Relaxed surfaces of Cs2ZnSnSe4 (C2/c)

Miller indices refer to the conventional cell with roughly a = 11.4 Å, b = 11.4 Å, c = 16.9 Å, beta = 99.7°. A slab's termination, or an adsorbate's site, needn't be the most stable one. Unless it was free, the lattice is the bulk crystal's, which may come from another functional.

A (021) slab (16 Cs, 32 Se, 8 Sn and 8 Zn atoms), relaxed in r2SCAN+rVV10:
64
Lattice="11.3618 0 0 2.6017 17.5731 0 0 0 28.7544" pbc="T T F"
Se 3.271 15.333 8.059
Se 1.918 3.466 8.867
Cs 3.107 0.201 9.011
Zn 4.316 13.79 9.453
Se 5.072 5.904 9.629
Se 3.482 11.638 10.107
Zn 13.666 15.698 10.14
Cs 9.361 11.805 10.34
Cs 2.525 8.223 10.524
Sn 3.474 4.137 10.645
Se 7.977 8.631 10.769
Se 6.267 14.386 10.797
Se 11.786 14.46 10.973
Cs 10.529 3.008 11.17
Sn 6.463 6.851 11.584
Se 4.864 2.24 11.652
Sn 1.905 12.579 11.835
Se 3.266 17.103 11.891
Cs 8.859 16.564 12.035
Se 7.868 4.977 12.539
Se 1.967 5.158 12.456
Sn 4.848 15.28 12.717
Se 11.954 10.668 12.79
Cs 6.353 11.105 12.89
Cs 10.514 7.414 13.136
Zn 6.192 3.418 13.391
Se 4.875 7.797 13.371
Se 9.086 13.413 13.506
Se 3.385 13.442 13.783
Se 7.737 1.451 14.129
Cs 2.142 1.967 14.208
Zn 3.578 5.848 14.176
Cs 11.821 15.606 14.547
Zn 10.386 11.725 14.578
Se 6.226 16.122 14.625
Se 10.578 4.131 14.971
Se 4.878 4.16 15.249
Se 9.089 9.776 15.384
Zn 7.772 14.155 15.363
Cs 3.45 10.159 15.618
Cs 7.611 6.468 15.865
Sn 9.115 2.293 16.038
Se 2.009 6.905 15.964
Se 6.095 12.596 16.216
Se 11.997 12.415 16.298
Cs 5.105 1.009 16.72
Se 10.698 0.47 16.864
Sn 12.058 4.995 16.919
Se 9.099 15.333 17.102
Sn 7.501 10.722 17.17
Cs 3.435 14.565 17.584
Se 2.178 3.113 17.781
Se 7.697 3.187 17.957
Se 5.986 8.942 17.986
Sn 10.49 13.436 18.109
Cs 11.439 9.35 18.231
Cs 4.602 5.768 18.414
Zn 0.297 1.875 18.615
Se 10.481 5.935 18.648
Se 8.892 11.669 19.125
Zn 9.648 3.783 19.301
Cs 10.857 17.372 19.744
Se 12.046 14.107 19.888
Se 10.692 2.24 20.696

A (001) slab (8 Cs, 16 Se, 4 Sn and 4 Zn atoms), relaxed in r2SCAN+rVV10:
32
Lattice="8.0129 0 0 0.0423 8.0128 0 0 0 30.5175" pbc="T T F"
Se 3.232 0.127 8.147
Se 7.109 0.238 8.217
Cs 7.163 4.246 8.785
Cs 3.245 4.145 8.866
Sn 1.189 0.036 9.604
Zn 5.174 7.997 9.764
Se 5.273 2.093 11.086
Se 1.092 2.166 11.105
Se 1.169 6.027 11.118
Se 5.277 6.02 11.099
Zn 3.286 6.135 12.38
Sn 3.236 2.068 12.546
Cs 7.13 0.035 13.473
Cs 7.066 4.13 13.521
Se 3.11 0.027 14.018
Se 3.038 4.156 13.959
Se 7.086 2.145 16.5
Se 7.2 6.029 16.559
Cs 3.066 2.136 17.045
Cs 3.172 6.054 16.997
Sn 6.96 0.103 17.971
Zn 6.952 4.05 18.138
Se 1.091 0.005 19.412
Se 4.923 0.078 19.432
Se 1.056 4.157 19.399
Se 4.961 4.165 19.418
Zn 5.064 2.187 20.753
Sn 0.994 2.136 20.913
Cs 3.075 5.938 21.733
Cs 6.993 6.039 21.652
Se 3.087 1.934 22.3
Se 6.964 2.045 22.371

A (100) slab (16 Cs, 32 Se, 8 Sn and 8 Zn atoms), relaxed in r2SCAN+rVV10 with the first 20 atoms held:
64
Lattice="11.3019 0 0 0 16.9222 0 0 0 28.4752" pbc="T T F"
Zn 2.022 3.773 12.519
Zn 9.28 12.234 12.519
Sn 4.836 6.417 13.131
Sn 6.465 14.878 13.131
Se 0.805 1.93 13.776
Se 10.497 10.391 13.776
Cs 6.303 2.391 13.88
Cs 4.999 10.852 13.88
Se 9.079 4.781 14.158
Se 2.222 13.242 14.158
Se 3.429 4.714 14.317
Se 7.873 13.175 14.317
Cs 0.652 7.104 14.595
Cs 10.65 15.565 14.595
Se 6.456 7.565 14.699
Se 4.846 16.026 14.699
Sn 10.487 3.078 15.344
Sn 0.814 11.539 15.344
Zn 7.673 5.722 15.956
Zn 3.629 14.183 15.956
Se 6.718 2.955 8.405
Se 4.584 11.416 8.405
Se 3.459 5.629 8.513
Se 7.843 14.09 8.513
Cs 5.89 8.213 8.982
Cs 5.412 16.674 8.982
Sn 4.914 3.949 9.722
Sn 6.388 12.41 9.722
Zn 2.409 6.301 10.521
Zn 8.893 14.762 10.521
Cs 9.446 2.835 10.857
Cs 1.856 11.296 10.857
Se 3.523 2.343 11.129
Se 7.779 10.804 11.129
Se 6.403 5.287 11.437
Se 4.899 13.748 11.437
Se 0.514 5.341 11.453
Se 10.788 13.802 11.453
Se 3.432 8.112 11.872
Se 7.87 16.573 11.872
Cs 9.068 7.631 11.971
Cs 2.234 16.093 11.971
Cs 3.417 1.863 16.505
Cs 7.885 10.324 16.505
Se 9.083 1.383 16.604
Se 2.219 9.844 16.604
Se 0.752 4.208 17.039
Se 6.165 4.154 17.023
Se 5.137 12.615 17.023
Se 10.55 12.669 17.039
Se 9.174 7.152 17.346
Se 2.128 15.613 17.346
Cs 3.795 6.659 17.618
Cs 7.507 15.121 17.618
Zn 8.06 3.194 17.954
Zn 3.242 11.655 17.954
Sn 10.565 5.546 18.753
Sn 0.737 14.007 18.753
Cs 0.239 1.282 19.493
Cs 11.062 9.743 19.493
Se 9.11 3.865 19.962
Se 2.192 12.327 19.962
Se 1.067 6.54 20.07
Se 10.235 15.001 20.07

A (11-1) slab (16 Cs, 32 Se, 8 Sn and 8 Zn atoms), relaxed in r2SCAN+rVV10:
64
Lattice="8.0129 0 0 -2.1407 17.6352 0 0 0 30.8364" pbc="T T F"
Cs 2.093 0.903 7.971
Se 6.039 0.42 8.182
Se 0 3.699 9.228
Se 3.847 3.742 9.269
Cs -0.047 9.731 9.495
Cs 3.916 9.735 9.579
Sn 5.87 2.323 9.748
Se 2.008 12.635 9.936
Se 5.92 12.691 10.052
Zn 0.039 13.812 10.273
Se 1.985 7.028 10.453
Se 5.884 7.077 10.5
Sn -0.087 5.635 10.883
Cs 3.872 15.691 10.851
Zn 3.96 5.486 10.961
Se -0.135 16.109 10.96
Cs 1.998 2.092 11.984
Se 5.989 1.548 12.192
Zn 1.918 12.151 12.306
Sn 5.961 12.031 12.499
Se -0.001 10.672 13.073
Se 3.87 10.751 13.122
Se -0.043 4.888 13.289
Se 3.863 4.921 13.278
Sn 0.025 15.467 13.423
Zn 5.849 3.649 13.482
Se 2.064 14.065 13.83
Se 5.877 14.128 13.967
Cs 1.979 7.757 14.137
Cs 5.895 7.744 14.211
Se -0.176 17.464 14.906
Cs 3.84 17.039 15.004
Cs 2.075 3.25 15.833
Se 6.091 2.825 15.93
Cs 0.019 12.545 16.626
Cs 3.936 12.532 16.7
Se 0.038 6.161 16.869
Se 3.85 6.225 17.007
Sn 5.89 4.822 17.413
Zn 0.065 16.64 17.355
Se 5.957 15.402 17.547
Se 2.052 15.368 17.559
Se 2.044 9.538 17.714
Se 5.916 9.617 17.764
Sn -0.046 8.258 18.337
Zn 3.997 8.138 18.53
Se 2.067 1.106 18.645
Cs 6.058 0.562 18.853
Se 6.049 4.18 19.876
Zn 1.954 14.803 19.875
Cs 2.042 4.598 19.986
Sn 6.002 14.654 19.954
Se 0.03 13.212 20.337
Se 3.929 13.261 20.383
Zn 5.876 6.477 20.563
Se -0.005 7.598 20.785
Se 3.907 7.654 20.9
Sn 2.186 0.331 21.088
Cs 1.999 10.554 21.258
Cs 5.962 10.558 21.342
Se 2.067 16.547 21.567
Se 5.915 16.59 21.609
Se 2.016 2.234 22.654
Cs 5.963 1.751 22.866

A (11-2) slab (16 Cs, 32 Se, 8 Sn and 8 Zn atoms), relaxed in r2SCAN+rVV10:
64
Lattice="8.0129 0 0 -2.0984 21.652 0 0 0 29.5583" pbc="T T F"
Se -0.116 14.76 8.444
Cs 3.864 14.168 8.644
Zn 0.044 12.387 8.681
Se 2.002 11.136 8.808
Se 5.939 11.219 8.89
Cs -0.043 8.262 9.476
Cs 3.919 8.3 9.555
Sn 0.023 15.097 10.96
Zn 1.922 11.592 11.195
Cs -0.032 21.1 11.15
Se 1.985 6.094 11.324
Se -0.018 2.56 11.375
Se 3.85 2.617 11.396
Se 5.886 6.174 11.368
Sn 5.968 11.54 11.412
Se -0.174 17.498 11.582
Se 3.953 20.797 11.58
Se 2.077 13.95 11.86
Cs 3.832 17.308 11.916
Se 5.865 14.044 11.957
Sn -0.087 4.95 12.238
Sn 5.859 1.482 12.39
Zn 3.958 4.836 12.366
Se 0.008 10.5 12.448
Se 3.876 10.578 12.457
Zn 0.065 17.586 14.161
Cs 1.974 1.966 14.504
Cs 1.981 8.105 14.465
Cs 5.895 8.119 14.549
Se -0.077 20 14.617
Se 3.857 5.162 14.727
Se -0.039 5.141 14.751
Se 2.057 16.49 14.831
Se 5.954 16.511 14.808
Se 5.992 1.652 14.941
Cs 0.019 13.533 15.009
Cs 3.934 13.547 15.093
Cs 3.94 19.686 15.054
Zn 5.849 4.066 15.398
Se 2.039 11.074 17.101
Se 5.906 11.152 17.111
Zn 1.956 16.816 17.192
Sn 0.056 20.17 17.169
Sn 6.002 16.702 17.32
Cs 2.083 4.344 17.642
Se 0.049 7.608 17.602
Se 3.838 7.702 17.698
Se 1.961 0.855 17.979
Se 6.089 4.154 17.976
Sn -0.053 10.112 18.147
Se 0.028 15.478 18.191
Se 3.93 15.558 18.235
Se 2.065 19.035 18.163
Se 5.932 19.092 18.183
Cs 5.946 0.552 18.408
Zn 3.992 10.06 18.363
Sn 5.892 6.555 18.599
Cs 1.996 13.352 20.004
Cs 5.957 13.39 20.082
Se -0.025 10.433 20.669
Se 3.912 10.516 20.75
Cs 2.05 7.484 20.915
Zn 5.87 9.265 20.878
Se 6.03 6.892 21.114

A (110) slab (16 Cs, 32 Se, 8 Sn and 8 Zn atoms), relaxed in r2SCAN+rVV10:
64
Lattice="8.0129 0 0 -2.1831 16.7808 0 0 0 31.5359" pbc="T T F"
Se 2.032 12.799 8.167
Se 5.885 12.833 8.238
Se 6.064 1.762 8.739
Cs 2.063 1.795 8.797
Zn 0.027 13.647 8.889
Cs 1.936 7.022 9.947
Cs 5.889 6.932 9.967
Sn 5.921 11.255 10.149
Zn 1.897 11.411 10.066
Cs 3.829 15.118 10.194
Se -0.048 9.774 10.309
Se 3.853 9.821 10.416
Se -0.149 15.51 10.565
Sn 5.873 2.697 11
Se 3.82 4.198 11.143
Se 0.001 4.207 11.15
Se 2.025 12.475 12.334
Se 5.828 12.502 12.434
Sn -0.021 13.897 12.518
Se 5.977 1.055 12.913
Cs 1.969 1.542 13.004
Zn 3.944 5.187 13.441
Sn -0.094 5.347 13.486
Se 1.978 6.816 13.54
Se 5.871 6.834 13.574
Cs -0.022 9.922 14.108
Cs 3.9 9.865 14.2
Cs 3.794 14.664 14.547
Se -0.202 15.098 14.736
Zn 5.823 2.421 15.001
Se -0.059 3.643 15.311
Se 3.837 3.685 15.261
Se 5.932 12.101 16.225
Se 2.036 12.059 16.275
Zn 0.049 13.323 16.535
Se 6.074 0.646 16.799
Cs 2.078 1.08 16.988
Cs 1.972 5.879 17.336
Cs 5.894 5.821 17.428
Se 0.001 8.91 17.962
Se 3.894 8.928 17.996
Sn 5.966 10.397 18.049
Zn 1.928 10.557 18.095
Cs 3.903 14.202 18.531
Se -0.105 14.689 18.623
Sn 5.893 1.847 19.018
Se 0.044 3.242 19.101
Se 3.847 3.269 19.201
Se 2.052 11.546 20.393
Se 5.871 11.537 20.386
Sn 0 13.047 20.536
Se 6.021 0.234 20.971
Se 2.019 5.923 21.119
Se 5.92 5.97 21.226
Cs 2.043 0.626 21.342
Sn -0.048 4.489 21.387
Zn 3.975 4.333 21.47
Cs 3.936 8.722 21.589
Cs -0.016 8.812 21.569
Zn 5.845 2.096 22.647
Cs 3.809 13.949 22.739
Se -0.192 13.982 22.797
Se -0.013 2.91 23.298
Se 3.84 2.944 23.369

A (10-1) slab (24 Cs, 48 Se, 12 Sn and 12 Zn atoms), relaxed in r2SCAN+rVV10:
96
Lattice="11.3019 0 0 0 18.5871 0 0 0 31.8046" pbc="T T F"
Se 3.706 4.605 8.166
Se 1.945 13.899 8.166
Cs 1.087 2.521 9.436
Zn 2.509 6.26 9.403
Cs 4.564 11.815 9.436
Zn 3.142 15.554 9.403
Se 3.472 8.472 9.53
Se 2.179 17.765 9.53
Cs 8.974 8.19 9.676
Cs 7.979 17.483 9.676
Se 6.772 2.196 9.874
Se 10.181 11.49 9.874
Sn 5.026 3.905 10.202
Sn 0.625 13.198 10.202
Se 0.512 5.912 10.596
Se 5.139 15.206 10.596
Se 6.482 5.928 10.943
Se 10.471 15.222 10.943
Sn 4.863 7.84 11.533
Sn 0.788 17.133 11.533
Cs 9.293 3.792 12.038
Cs 7.66 13.086 12.038
Se 10.565 0.488 12.082
Se 6.388 9.782 12.082
Cs 5.018 0.019 12.187
Se 3.454 3.383 12.158
Cs 0.633 9.313 12.187
Se 2.197 12.677 12.158
Zn 1.962 5.37 12.485
Zn 3.689 14.664 12.485
Se 9.059 7.205 13.246
Se 7.894 16.498 13.246
Se 3.361 7.175 13.438
Se 2.29 16.469 13.438
Zn 7.657 9.03 14.158
Zn 9.296 18.324 14.158
Cs 6.281 5.068 14.515
Cs 10.672 14.362 14.515
Se 7.834 1.731 14.583
Se 0.746 4.657 14.575
Se 9.119 11.025 14.583
Se 4.905 13.951 14.575
Cs 2.099 1.294 14.765
Cs 3.552 10.588 14.765
Sn 10.469 6.536 15.206
Sn 6.484 15.83 15.206
Se 0.772 8.444 15.902
Se 6.16 8.444 15.902
Se 4.879 17.738 15.902
Se 10.793 17.738 15.902
Sn 6.484 1.058 16.598
Sn 10.469 10.352 16.598
Cs 3.552 6.3 17.039
Cs 2.099 15.594 17.039
Se 4.905 2.937 17.229
Se 9.119 5.863 17.222
Se 0.746 12.231 17.229
Se 7.834 15.157 17.222
Cs 10.672 2.526 17.29
Cs 6.281 11.82 17.29
Zn 7.657 7.858 17.646
Zn 9.296 17.151 17.646
Se 2.29 0.419 18.367
Se 3.361 9.713 18.367
Se 7.894 0.39 18.559
Se 9.059 9.683 18.559
Zn 3.689 2.224 19.32
Zn 1.962 11.518 19.32
Se 2.197 4.211 19.647
Cs 0.633 7.575 19.618
Se 3.454 13.505 19.647
Cs 5.018 16.869 19.618
Se 6.388 7.106 19.723
Se 10.565 16.4 19.723
Cs 7.66 3.802 19.767
Cs 9.293 13.096 19.767
Sn 4.863 9.048 20.271
Sn 0.788 18.342 20.271
Se 10.471 1.666 20.862
Se 6.482 10.96 20.862
Se 5.139 1.682 21.208
Se 0.512 10.976 21.208
Sn 0.625 3.69 21.603
Sn 5.026 12.983 21.603
Se 10.181 5.398 21.931
Se 6.772 14.692 21.931
Cs 8.974 8.698 22.129
Cs 7.979 17.992 22.129
Se 3.472 8.416 22.274
Se 2.179 17.71 22.274
Zn 3.142 1.334 22.402
Cs 4.564 5.073 22.368
Zn 2.509 10.628 22.402
Cs 1.087 14.367 22.368
Se 1.945 2.989 23.638
Se 3.706 12.282 23.638
